Relaxed structures: ZrN on amorphous HfO2

The learned potential PET-MAD made the oxide and the electrode by melting and quenching. DFT then relaxed the atoms toward forces of 0.1 eV/Å.

A periodic stack of oxide and electrode (Hf42N43O84Zr43), relaxed in r2SCAN:
212
Lattice="10.5 0 0 0 10.5 0 0 0 26.2686" pbc="T T T"
Hf 5.765 3.512 0.134
Hf 1.078 0.998 0.214
Hf 0.052 8.467 0.234
Hf 2.236 4.216 0.324
O 3.852 3.167 0.488
Hf 7.838 0.797 0.58
O 9.5 2.014 0.781
O 7.883 4.734 0.754
O 0.184 4.461 0.995
O 9.067 7.326 0.983
O 1.828 9.73 1.008
O 9.357 9.884 1.213
O 6.188 1.813 1.267
O 6.875 9.833 1.686
O 1.058 7.504 1.785
O 4.166 9.04 1.768
O 1.437 2.131 1.888
O 6.879 6.983 1.932
O 2.528 5.225 1.984
O 5.687 4.353 2.078
Hf 8.229 8.527 2.463
Hf 9.931 3.048 2.583
Hf 7.402 5.232 2.742
Hf 2.433 8.702 2.806
O 4.106 1.136 2.881
Hf 0.909 5.78 2.904
O 7.902 2.904 3.05
Hf 5.552 2.673 3.154
O 9.437 5.022 3.153
Hf 5.411 9.983 3.156
O 1.744 10.367 3.589
Hf 2.388 1.94 3.663
O 9.842 1.362 3.779
O 1.061 3.721 3.825
O 9.616 8.863 4.025
O 6.32 1.067 4.137
O 6.899 8.978 4.151
O 3.919 3.216 4.316
O 1.638 7.106 4.294
O 4.047 9.003 4.313
O 8.012 6.662 4.585
O 6.472 4.222 4.669
Hf 8.066 1.715 4.906
Hf 0.219 10.377 4.934
O 1.459 1.625 5.542
O 9.183 3.251 5.639
O 5.158 6.535 5.554
Hf 4.47 4.738 5.673
Hf 8.241 8.397 5.685
Hf 8.14 5.044 5.769
O 8.874 0.025 5.942
Hf 0.712 3.631 6.006
O 10.297 5.546 6.077
Hf 4.777 8.429 6.112
O 2.462 4.735 6.256
O 1.195 9.292 6.302
Hf 1.184 7.204 6.457
O 7.078 1.819 6.624
O 3.136 7.579 6.878
O 6.723 8.581 6.957
O 9.624 7.825 7.254
N 4.419 10.236 7.291
N 4.853 4.029 7.505
Zr 5.118 1.799 7.571
N 7.699 5.634 7.58
Zr 2.281 0.209 7.773
N 0.557 3.575 8.002
Zr 8.387 0.859 8.136
N 3.111 1.982 8.341
Zr 2.728 3.956 8.4
Zr 9.872 5.529 8.386
N 0.032 0.677 8.568
N 1.341 6.381 8.568
Zr 7.719 7.577 8.863
Zr 6.002 5.242 8.953
Zr 3.182 7.403 9.017
N 6.375 1.347 9.056
Zr 5.819 9.696 9.107
N 5.428 7.351 9.205
N 2.105 9.254 9.211
N 8.172 9.652 9.308
Zr 10.419 9.229 9.364
Zr 0.075 2.632 9.777
N 9.876 4.619 10.3
N 1.981 3.64 10.588
Zr 7.063 2.268 10.718
N 6.758 4.381 10.669
N 4.54 9.713 10.675
Zr 1.313 5.622 10.836
N 2.907 7.169 11.141
Zr 8.44 5.612 11.32
Zr 2.497 9.409 11.329
N 0.138 9.518 11.408
Zr 5.094 7.558 11.52
N 9.054 1.707 11.716
Zr 8.42 10.09 11.673
N 5.346 2.23 12.135
Zr 3.186 2.745 12.064
Zr 5.318 0.073 12.395
N 2.411 0.93 12.646
Zr 5.616 4.515 12.558
N 0.632 6.296 12.736
Zr 0.242 1.164 13.038
N 3.955 8.744 12.99
N 8.024 4.761 13.247
Zr 0 8.365 13.169
N 5.45 6.494 13.424
Zr 8.213 2.721 13.541
Zr 2.777 6.753 13.473
N 3.823 3.912 13.748
N 9.299 10.17 13.828
N 10.246 2.892 14.247
Zr 2.711 10.001 14.265
Zr 0.08 5.075 14.401
Zr 5.306 2.208 14.531
N 5.133 0.058 14.676
Zr 5.224 8.252 14.706
Zr 7.077 5.841 14.797
Zr 7.592 10.222 14.966
N 1.897 5.796 15.348
N 7.264 7.974 15.308
N 7.389 2.161 15.497
Zr 3.819 4.56 15.891
Zr 0.178 10.165 16.236
N 9.497 5.22 16.273
N 4.189 2.432 16.426
Zr 9.359 2.869 16.399
Zr 9.035 7.593 16.372
N 2.363 10.42 16.367
Zr 2.697 7.89 16.543
Zr 4.447 0.094 16.721
N 6.078 4.938 16.681
N 8.58 9.791 16.838
N 4.837 8.479 17.175
Zr 2.169 2.127 17.304
Zr 6.286 2.523 17.346
N 0.587 8.29 17.316
N 0.076 1.48 17.414
Zr 1.272 5.269 17.373
N 3.263 6.035 17.628
Zr 7.896 5.154 17.725
Zr 6.931 9.213 17.925
Zr 5.188 6.562 17.996
N 7.627 7.201 18.163
N 5.87 0.647 18.321
N 8.2 3.06 18.357
O 2.813 1.381 19.188
Zr 9.81 1.956 19.327
O 0.564 6.199 19.264
Hf 0.446 8.242 19.329
O 6.785 5.233 19.467
O 9.101 8.402 19.921
O 5.418 2.853 19.953
O 5.213 7.121 20.11
O 6.865 9.308 20.101
O 0.192 10.435 20.099
Hf 3.331 3.09 20.266
Hf 5.849 0.618 20.355
O 8.007 1.206 20.376
Hf 7.428 7.08 20.406
O 2.113 8.64 20.439
Hf 7.321 3.616 20.517
O 4.211 9.89 20.72
Hf 2.211 0.252 20.763
O 9.384 3.543 20.758
Hf 0.237 4.975 20.825
O 2.421 4.702 21.085
O 1.237 2.165 21.219
O 9.243 6.254 21.247
Hf 3.932 8.005 21.279
Hf 8.747 9.882 21.274
O 3.97 1.651 21.706
O 7.026 5.363 21.777
O 7.841 8.198 22.277
O 10.378 8.544 22.431
O 6.95 0.105 22.464
O 6.962 2.968 22.473
O 9.574 0.696 22.681
O 2.62 7.235 22.827
O 1.979 0.165 22.876
O 0.455 5.378 22.865
O 4.479 5.4 23.035
O 4.909 8.357 22.97
Hf 2.42 5.068 23.137
Hf 0.692 1.916 23.15
Hf 9.327 6.947 23.268
O 2.445 3.054 23.461
Hf 6.33 4.766 23.482
Hf 7.934 1.604 23.563
Hf 1.388 8.787 23.668
Hf 3.97 1.626 23.787
O 9.548 2.915 23.806
Hf 6.667 9.025 23.901
O 6.489 6.798 23.992
O 5.215 3.025 24.38
O 5.039 0.06 24.53
Hf 4.397 6.95 24.499
O 8.522 5.377 24.609
O 0.353 7.414 24.777
O 8.348 8.088 24.863
O 7.665 0.124 25.019
O 2.776 5.513 25.138
O 2.967 8.415 25.109
O 0.417 10.093 25.108
O 7.587 2.675 25.42
O 0.901 2.79 25.447
O 2.863 0.919 25.486
O 5.633 5.407 25.64
Hf 9.367 3.783 25.699
O 5.559 8.28 25.693
Hf 7.37 6.653 26.026
Hf 3.957 9.734 26.1

A periodic stack of oxide and electrode (Hf42N43O84Zr43), relaxed in r2SCAN:
212
Lattice="10.5 0 0 0 10.5 0 0 0 26.6431" pbc="T T T"
Hf 2.725 7.642 0.009
O 9.309 0.566 0.087
O 8.712 3.7 0.34
Hf 6.85 2.909 0.479
O 1.383 6.056 0.662
O 1.321 8.705 0.945
Hf 4.968 0.314 0.981
O 4.114 6.335 0.983
O 4.094 8.942 1.146
O 4.883 2.538 1.235
O 9.341 8.724 1.26
Hf 0.081 4.258 1.362
O 9.34 6.008 1.372
O 6.688 9.342 1.442
Hf 0.224 10.443 1.426
Hf 5.67 7.522 1.586
O 2.831 0.814 1.691
O 2.231 3.503 1.702
O 0.106 2.015 2.139
Hf 3.954 4.606 2.132
Hf 0.3 7.269 2.115
O 7.437 2.296 2.368
O 5.93 4.443 2.596
O 7.207 6.905 2.754
O 8.964 0.119 2.857
O 5.184 0.454 2.955
Hf 8.074 8.842 3.059
O 0.659 5.554 3.216
Hf 2.044 1.922 3.251
O 2.073 7.906 3.329
Hf 3.433 9.487 3.341
Hf 5.776 2.316 3.517
O 4.999 8.14 3.461
O 1.061 10.38 3.474
Hf 9.069 1.914 3.709
O 3.787 3.132 3.741
O 3.674 5.657 3.779
O 9.758 8.078 3.876
O 8.813 4.097 3.968
Hf 7.197 5.255 4.036
O 3.214 0.744 4.428
O 0.595 2.564 4.571
O 7.152 1.663 4.846
Hf 0.294 4.466 4.809
O 7.068 9.198 4.764
O 5.962 4.009 5.07
Hf 2.506 7.005 5.059
O 3.506 8.806 5.343
Hf 0.208 9.704 5.301
O 9.419 0.779 5.427
Hf 4.042 4.401 5.52
O 7.329 6.601 5.535
O 2.028 5.059 5.624
Hf 5.549 8.201 5.765
O 0.763 7.689 6.085
Hf 7.543 0.15 6.168
O 4.288 6.458 6.199
Hf 3.484 0.682 6.425
O 3.402 2.718 6.374
O 9.819 5.03 6.419
O 5.365 10.297 6.35
O 1.548 -0.001 6.519
Hf 9.191 6.993 6.454
O 8.984 9.065 6.495
O 6.258 8.26 7.689
N 7.431 0.49 8.232
N 9.363 6.882 8.443
Zr 2.953 3.24 8.52
Zr 10.319 4.307 8.482
N 4.911 4.391 8.451
Zr 3.876 6.375 8.48
N 3.156 8.736 8.507
N 4.099 1.287 8.582
Zr 6.344 2.666 8.608
N 1.989 5.542 8.555
Zr 1.038 7.804 8.631
N 0.812 2.355 8.685
Zr 5.052 9.844 8.735
Zr 1.803 0.313 8.797
N 8.389 3.309 8.79
Zr 8.419 8.9 8.791
N 10.338 9.787 8.932
Zr 9.402 1.328 9.058
N 6.13 2.675 10.581
N 10.448 4.48 10.623
Zr 9.487 6.454 10.571
N 3.977 6.503 10.659
Zr 3.083 8.512 10.743
N 3.101 3.49 10.782
Zr 4.966 4.562 10.804
N 0.946 7.585 10.837
N 8.489 8.537 10.792
N 4.834 9.918 10.818
Zr 4.232 1.547 10.936
Zr 1.973 5.459 10.889
Zr 1.012 2.589 11.037
Zr 8.26 3.532 11.051
N 9.452 1.446 11.171
Zr 10.276 9.719 11.297
N 7.854 5.619 11.713
Zr 8.021 7.695 12.691
N 5.166 4.609 12.976
N 2.157 5.762 13.044
Zr 4.872 9.711 12.954
N 4.22 1.337 13.11
N 7.881 3.068 13.124
Zr 1.231 7.612 13.052
N 5.887 7.811 13.092
Zr 4.234 6.5 13.216
N 0.744 2.798 13.296
Zr 9.4 1.759 13.364
N 9.798 8.702 13.47
Zr 7.161 4.901 13.608
Zr 2.244 1.43 14.013
Zr 4.953 2.959 14.377
Zr 1.321 4.466 14.429
N 7.881 6.552 14.743
N 5.984 9.979 14.771
N 3.045 3.385 14.982
Zr 0.237 9.905 15.037
N 9.207 0.875 15.298
N 4.256 6.981 15.319
Zr 9.763 7.23 15.304
Zr 6.29 7.951 15.263
N 6.137 4.308 15.808
Zr 4.124 10.376 15.969
Zr 7.269 0.423 16.164
N 1.785 0.827 16.176
Zr 2.401 7.489 16.27
N 5.091 1.614 16.444
Zr 10.288 2.105 16.818
Zr 7.878 5.519 16.841
Zr 4.782 5.652 16.903
Zr 2.937 2.654 16.953
N 0.231 8.612 16.961
N 2.556 5.787 17.406
N 6.361 7.131 17.379
N 8.229 2.467 17.452
Zr 6.131 3.002 17.568
N 3.432 9.025 17.556
Zr 0.426 5.347 17.765
Zr 8.668 8.333 17.882
Zr 1.532 10.056 17.876
N 7.427 10.111 18.175
N 4.397 3.941 18.303
Zr 5.49 8.857 18.324
N 1.331 3.326 18.389
N 10.366 0.871 18.571
N 8.923 6.115 18.607
Zr 8.357 1.253 19.087
Zr 2.728 4.663 19.267
O 2.392 0.577 19.587
O 6.654 2.355 19.775
O 1.095 6.068 19.75
O 7.266 8.118 19.917
Hf 0.91 1.993 20.047
O 5.091 9.811 20.315
Hf 7.979 6.289 20.368
O 6.356 5.243 20.616
O 9.505 2.038 20.863
O 4.044 2.415 21.032
O 1.755 3.853 21.043
Hf 3.588 0.415 21.189
Hf 5.794 3.446 21.181
Hf 6.692 9.259 21.499
O 9.364 5.418 21.672
Hf 1.041 5.886 21.703
O 8.689 10.048 21.714
O 1.793 1.383 21.939
O 2.945 6.437 21.945
O 7.373 3.259 22.448
O 6.49 0.668 22.464
Hf 8.426 1.475 22.509
O 0.366 7.613 22.536
O 7.845 7.751 22.53
O 2.838 9.426 22.491
Hf 2.679 3.063 22.723
O 5.387 8.333 22.767
O 4.558 3.991 23.025
Hf 9.596 8.89 23.173
O 4.074 1.042 23.272
Hf 8.757 4.553 23.323
O 1.331 4.558 23.382
Hf 3.474 7.662 23.358
O 9.607 2.775 23.698
O 0.348 10.378 23.929
Hf 2.443 0.098 24.177
O 7.219 5.512 24.268
Hf 6.666 7.588 24.267
O 8.344 0.636 24.393
Hf 5.791 0.897 24.455
O 1.957 2.093 24.467
O 4.866 6.62 24.601
Hf 5.118 4.605 24.878
O 9.732 5.496 24.87
O 2.245 6.71 24.875
O 8.708 8.351 24.907
O 6.172 2.8 25.038
O 3.119 8.96 25.099
O 6.244 9.466 25.056
Hf 10.263 1.464 25.164
Hf 1.197 5.056 25.375
O 4.048 0.917 25.799
O 3.348 4.071 25.759
O 1.297 0.603 26.314
O 0.715 3.166 26.26
Hf 8.278 5.651 26.363
Hf 7.926 9.591 26.376
O 6.997 7.354 26.483
O 6.645 0.889 26.582
Hf 2.611 2.241 26.587
O 6.335 4.807 26.611

A periodic stack of oxide and electrode (Hf42N43O84Zr43), relaxed in r2SCAN:
212
Lattice="10.5 0 0 0 10.5 0 0 0 26.3283" pbc="T T T"
O 2.62 8.193 0.322
Hf 0.908 1.184 0.462
Hf 4.527 5.78 0.455
O 7.091 9.535 0.631
O 0.458 9.638 0.628
O 9.011 7.739 0.688
O 9.124 1.027 0.794
Hf 7.814 3.928 0.825
Hf 3.623 2.766 1.004
O 6.696 5.605 0.957
O 5.459 1.502 1.149
O 2.806 0.676 1.209
Hf 0.72 7.729 1.232
O 1.623 3.33 1.439
O 4.989 7.616 1.362
Hf 7.022 7.662 1.414
Hf 3.792 9.464 1.548
O 9.583 3.585 2.007
O 3.896 4.729 2.019
O 0.364 6.076 2.482
O 0.567 0.961 2.592
O 7.353 2.936 2.653
Hf 9.114 1.543 2.752
O 2.329 8.58 2.867
O 10.098 8.615 2.883
O 3.993 2.444 3.03
O 7.532 0.38 3.11
Hf 5.832 1.616 3.204
O 6.99 8.253 3.279
O 4.614 10.184 3.332
Hf 0.572 4.147 3.407
O 7.718 5.847 3.585
Hf 0.859 9.929 3.898
Hf 3.79 4.221 4.069
Hf 9.726 7.018 4.112
O 2.135 5.403 4.179
O 4.597 6.21 4.367
Hf 2.693 7.29 4.431
O 9.447 2.7 4.462
O 1.915 3.029 4.5
O 5.831 3.484 4.51
O 9.636 0.163 4.613
Hf 7.935 4.15 4.631
O 9.871 5.097 4.811
Hf 7.618 9.706 4.814
Hf 6.434 6.917 4.867
O 0.841 7.89 4.987
O 2.275 0.305 5.157
O 6.114 0.888 5.161
O 8.41 7.856 5.336
Hf 4.352 10.051 5.362
O 5.972 8.776 5.623
O 3.445 8.381 5.811
O 6.985 5.384 6.119
Hf 2.401 2.102 6.243
O 3.799 3.703 6.175
Hf 9.297 1.527 6.261
Hf 5.641 2.668 6.419
O 7.72 2.774 6.403
O 8.338 10.295 6.667
O 4.209 1.098 6.751
O 0.526 2.203 6.864
Zr 6.997 5.429 8.335
N 5.618 3.402 8.45
N 2.622 2.515 8.603
Zr 3.408 4.481 8.567
N 1.363 5.23 8.63
Zr 9.98 6.398 8.617
Zr 8.503 9.342 8.558
N 8.849 4.421 8.697
N 7.827 7.316 8.709
N 10.396 8.494 8.655
N 6.572 0.504 8.836
Zr 7.665 2.404 8.817
Zr 0.455 3.283 8.756
Zr 4.638 1.485 8.947
Zr 0.373 8.52 10.618
N 3.524 4.592 10.686
N 9.937 6.482 10.696
Zr 4.362 6.925 10.774
N 8.71 9.555 10.828
Zr 6.576 0.049 10.899
N 0.461 3.334 10.921
Zr 5.669 3.61 10.945
Zr 9.78 1.23 11.02
N 4.65 1.443 11.02
N 7.741 2.352 10.986
Zr 2.605 2.529 11.017
Zr 8.983 4.402 11.014
N 2.313 7.483 11.011
Zr 7.689 7.506 10.964
N 5.705 8.557 11.041
Zr 1.481 5.472 11.058
Zr 7.805 2.26 13.137
N 6.658 0.179 13.174
Zr 4.554 1.258 13.157
N 9.869 1.261 13.167
N 2.519 2.218 13.186
Zr 0.551 3.402 13.2
N 5.819 3.38 13.178
N 8.796 4.258 13.188
N 1.551 5.547 13.239
Zr 2.45 7.609 13.158
N 7.636 7.624 13.199
Zr 5.522 8.611 13.207
Zr 8.658 9.59 13.157
Zr 1.49 0.194 13.301
Zr 6.853 5.463 13.255
N 3.545 9.717 13.397
Zr 5.745 3.438 15.315
N 1.475 0.236 15.443
Zr 9.839 1.274 15.364
Zr 8.947 4.541 15.389
Zr 1.564 5.522 15.373
N 2.564 7.529 15.447
Zr 7.815 7.543 15.389
Zr 6.677 0.105 15.458
N 4.626 1.313 15.488
N 7.766 2.318 15.491
Zr 2.552 2.374 15.458
N 0.462 3.396 15.511
N 6.784 5.474 15.467
N 8.825 9.661 15.484
N 9.929 6.537 15.582
Zr 0.408 8.589 15.62
N 5.65 8.626 15.588
Zr 3.474 9.495 15.588
N 3.612 4.446 15.741
Zr 4.613 6.534 15.748
Zr 1.405 0.342 17.621
Zr 4.749 1.215 17.647
N 5.816 3.39 17.584
Zr 6.991 5.452 17.614
N 9.827 1.306 17.662
Zr 0.324 3.377 17.679
N 8.9 4.382 17.701
Zr 9.899 6.668 17.743
N 7.841 7.575 17.747
Zr 8.699 9.744 17.741
N 3.732 9.857 17.729
N 6.698 0.267 17.779
N 2.437 2.34 17.811
Zr 7.817 2.343 17.817
N 1.304 5.385 17.78
N 0.372 8.803 17.84
Zr 3.901 4.261 17.852
Zr 5.568 8.539 17.913
N 4.988 6.348 17.985
O 4.31 2.107 19.547
O 3.416 5.07 19.811
Hf 1.494 5.446 19.811
O 1.316 0.456 19.858
O 0.06 6.965 19.921
Hf 0.641 9.014 19.949
O 9.035 9.636 19.898
O 0.989 3.51 20.046
O 7.614 2.488 20.113
O 5.211 8.18 20.116
Hf 2.393 2.008 20.236
Hf 5.148 6.049 20.293
O 7.259 6.026 20.74
Hf 5.783 1.957 20.892
O 5.692 4.07 20.871
O 2.446 8.815 20.932
O 9.513 4.83 20.974
O 6.315 0.002 21.204
Hf 9.083 6.821 21.418
Hf 4.286 9.414 21.387
Hf 7.656 4.063 21.56
Hf 8.19 9.919 21.64
O 3.849 0.996 21.726
O 1.71 5.5 21.902
O 10.197 8.61 21.853
O 4.47 6.336 22.217
O 1.669 2.354 22.269
Hf 0.39 3.97 22.302
O 7.59 8.114 22.309
O 9.523 0.448 22.717
O 6.672 2.479 22.674
O 9.143 3.212 22.97
O 9.464 6.087 23.18
O 4.856 8.823 23.207
O 6.72 5.066 23.384
Hf 6.096 7.064 23.415
O 3.886 3.762 23.521
Hf 0.522 9.501 23.482
Hf 2.829 5.689 23.627
Hf 3.074 1.79 23.705
O 1.98 7.629 23.813
O 2.44 10.27 23.919
O 1.153 4.483 24.101
Hf 5.768 3.469 24.217
Hf 9.066 1.803 24.392
O 4.977 1.503 24.457
O 9.755 8.525 24.599
O 7.815 0.181 24.748
O 4.477 6.75 24.804
Hf 3.427 8.63 24.765
O 0.035 0.414 24.949
Hf 9.104 6.623 25.06
O 7.185 7.282 25.086
O 7.373 2.671 25.525
O 2.471 2.206 25.584
O 10.389 2.703 25.656
Hf 6.142 0.561 25.848
O 2.787 5.178 25.875
O 9.099 4.847 25.99
O 0.486 6.474 26.015
O 4.627 9.761 25.994
Hf 0.839 4.44 26.116
O 5.083 3.862 26.153
Hf 9.027 9.68 26.175

A periodic stack of oxide and electrode (Hf42N43O84Zr43), relaxed in r2SCAN:
212
Lattice="10.5 0 0 0 10.5 0 0 0 26.5951" pbc="T T T"
Hf 5.714 2.166 0.122
Hf 8.435 9.603 0.264
Hf 5.506 7.21 0.485
O 1.806 0.546 0.564
O 9.878 8.15 0.579
O 4.4 0.661 0.741
O 1.486 5.49 0.888
O 4.938 3.68 1.118
O 7.108 5.92 1.142
O 1.878 8.299 1.146
O 7.095 1.013 1.236
O 6.841 8.804 1.195
O 9.543 5.016 1.348
O 3.953 6.221 1.306
O 10.375 2.453 1.522
O 4.363 8.76 1.606
O 2.53 3.237 1.785
O 9.568 10.288 1.907
Hf 2.783 1.284 2.327
Hf 0.727 4.208 2.288
Hf 8.647 1.603 2.499
Hf 0.221 8.613 2.453
Hf 5.691 10.226 2.522
Hf 4.003 4.683 2.597
O 7.736 3.379 2.784
Hf 8.246 5.305 2.879
O 9.323 7.211 3.139
O 4.523 1.23 3.165
O 2.003 9.957 3.197
Hf 3.359 8.105 3.29
O 1.5 7.197 3.507
O 7.351 0.233 3.699
O 4.535 6.447 3.663
O 2.231 4.736 3.772
O 9.95 4.289 3.944
O 4.876 9.197 4.125
O 1.945 1.954 4.167
O 9.67 1.4 4.291
O 4.816 3.935 4.287
O 10.247 9.226 4.514
O 7.48 6.22 4.629
Hf 1.121 0.191 5.003
Hf 9.106 7.616 5.125
Hf 3.153 3.313 5.301
Hf 5.574 5.797 5.291
Hf 1.796 6.199 5.28
O 2.938 7.868 5.46
Hf 7.821 0.288 5.61
Hf 9.962 2.883 5.595
O 10.453 6.559 5.964
O 1.205 3.991 6.14
O 3.485 5.227 6.157
O 2.704 10.388 6.168
O 8.133 2.229 6.317
O 6.06 0.332 6.406
O 8.281 9.002 6.432
O 0.467 1.397 6.506
O 6.23 4.46 6.641
Hf 4.249 9.044 6.564
O 4.139 2.404 6.694
O 5.304 7.206 6.685
Hf 6.093 2.462 7.053
N 0.371 9.27 7.973
Zr 1.844 0.206 8.168
Zr 1.536 4.06 8.234
Zr 4.994 5.442 8.198
N 3.467 9.041 8.485
Zr 8.909 9.148 8.68
N 2.216 2.136 8.84
N 3.481 4.428 8.936
N 1.426 6.114 9.032
Zr 4.25 2.554 9.324
N 10.307 3.631 9.291
N 8.604 0.538 9.464
Zr 1.392 8.151 9.505
N 6.761 8.759 9.695
Zr 10.139 5.62 10.145
N 5.032 6.175 10.075
Zr 8.447 2.931 10.191
Zr 6.674 0.347 10.288
Zr 4.775 8.216 10.251
N 1.293 0.054 10.378
N 9.848 7.998 10.391
Zr 2.976 5.462 10.732
Zr 1.172 2.203 10.771
N 8.191 5.097 10.86
N 6.309 2.573 11.073
Zr 9.743 10.415 11.329
N 2.646 7.791 11.397
Zr 7.819 7.919 11.506
Zr 6.169 4.793 11.558
N 9.492 2.275 11.896
N 0.736 5.207 11.86
Zr 4.255 2.46 12.19
Zr 2.373 10.051 12.184
N 7.581 10.195 12.189
N 5.818 7.518 12.447
N 3.941 4.793 12.626
Zr 0.577 7.407 12.6
N 2.131 1.968 12.794
Zr 9.224 4.702 12.896
Zr 7.408 1.858 12.986
N 0.412 9.669 13.148
Zr 5.625 9.714 13.225
N 9.04 6.972 13.435
Zr 3.851 7.068 13.365
Zr 1.902 4.289 13.604
N 7.15 4.332 13.556
Zr 0.156 1.506 13.758
N 5.393 1.568 13.929
N 3.534 9.296 14.113
Zr 8.774 9.358 14.05
Zr 6.978 6.658 14.249
N 1.636 6.65 14.356
Zr 5.154 3.935 14.477
N 10.372 3.732 14.55
Zr 3.286 1.177 14.686
N 8.587 1.142 14.812
Zr 1.467 8.928 15.116
N 6.705 9.062 15.08
N 4.898 6.27 15.176
N 3.061 3.539 15.48
Zr 10.03 6.53 15.485
Zr 8.287 3.611 15.565
N 1.29 0.784 15.714
Zr 6.402 0.878 15.822
N 9.79 8.691 16.025
Zr 4.621 8.758 16.012
Zr 2.633 5.805 16.167
Zr 0.923 3.077 16.439
N 4.395 0.416 16.623
Zr 9.624 0.422 16.611
N 8.215 5.969 16.616
N 6.295 3.104 16.728
Zr 7.704 8.354 16.834
Zr 5.96 5.613 16.907
N 2.762 8.172 16.998
N 0.66 5.286 17.054
Zr 4.109 3.089 17.248
N 9.444 2.735 17.323
Zr 2.449 0.16 17.421
N 7.689 0.253 17.56
N 5.665 7.656 17.729
N 4.04 5.169 17.857
N 2.297 2.253 18.101
Zr 9.457 4.87 18.125
Zr 7.661 2.175 18.343
Zr 3.852 7.114 18.542
O 0.426 7.979 19.608
O 2.644 10.225 19.689
Hf 0.536 9.904 19.818
O 8.96 3.362 19.921
Hf 2.402 2.252 20.069
O 9.164 5.953 20.116
O 4.423 1.745 20.204
O 2.412 4.154 20.306
O 9.158 10.309 20.419
O 7.281 1.42 20.508
O 6.48 4.078 20.46
O 5.726 9.065 20.647
O 0.673 1.411 20.669
O 3.783 6.705 20.665
Hf 4.158 10.346 21.052
Hf 9.324 1.837 21.178
Hf 10.324 7.29 21.329
Hf 8.165 4.774 21.381
Hf 5.792 2.583 21.492
Hf 7.474 9.951 21.544
Hf 2.879 5.128 21.905
Hf 5.164 7.418 21.936
O 8.679 8.322 22.021
O 0.855 9.036 22.052
O 6.769 6.191 22.196
O 2.847 0.95 22.263
O 1.196 6.117 22.257
O 5.666 0.588 22.395
O 9.369 3.355 22.573
O 4.239 3.503 22.564
O 3.844 9.018 22.66
O 8.418 0.806 22.834
O 9.29 5.938 22.795
O 1.724 3.694 23.043
O 4.296 6.06 23.145
O 6.853 3.317 23.163
O 6.449 8.635 23.15
Hf 1.972 9.834 23.449
Hf 8.012 7.319 23.734
Hf 0.24 4.85 23.844
Hf 2.899 2.312 23.952
Hf 5.487 4.697 24.095
O 1.13 1.006 24.307
Hf 5.412 10.023 24.255
Hf 8.22 2.151 24.383
O 3.591 0.291 24.736
O 7.152 5.814 24.803
O 1.803 5.666 24.961
O 6.511 0.965 25.061
O 4.527 3.093 25.123
O 1.854 8.656 25.133
O 8.115 8.698 25.137
O 9.745 3.487 25.193
O 9.748 6.216 25.277
O 2.001 3.035 25.684
O 4.826 5.721 25.701
O 4.888 8.629 25.659
O 9.177 0.884 25.8
O 7.26 3.337 25.922
Hf 0.503 1.751 26.174
Hf 3.149 4.698 26.347
Hf 8.366 5.016 26.283
Hf 0.941 7.081 26.255
Hf 3.161 9.547 26.586
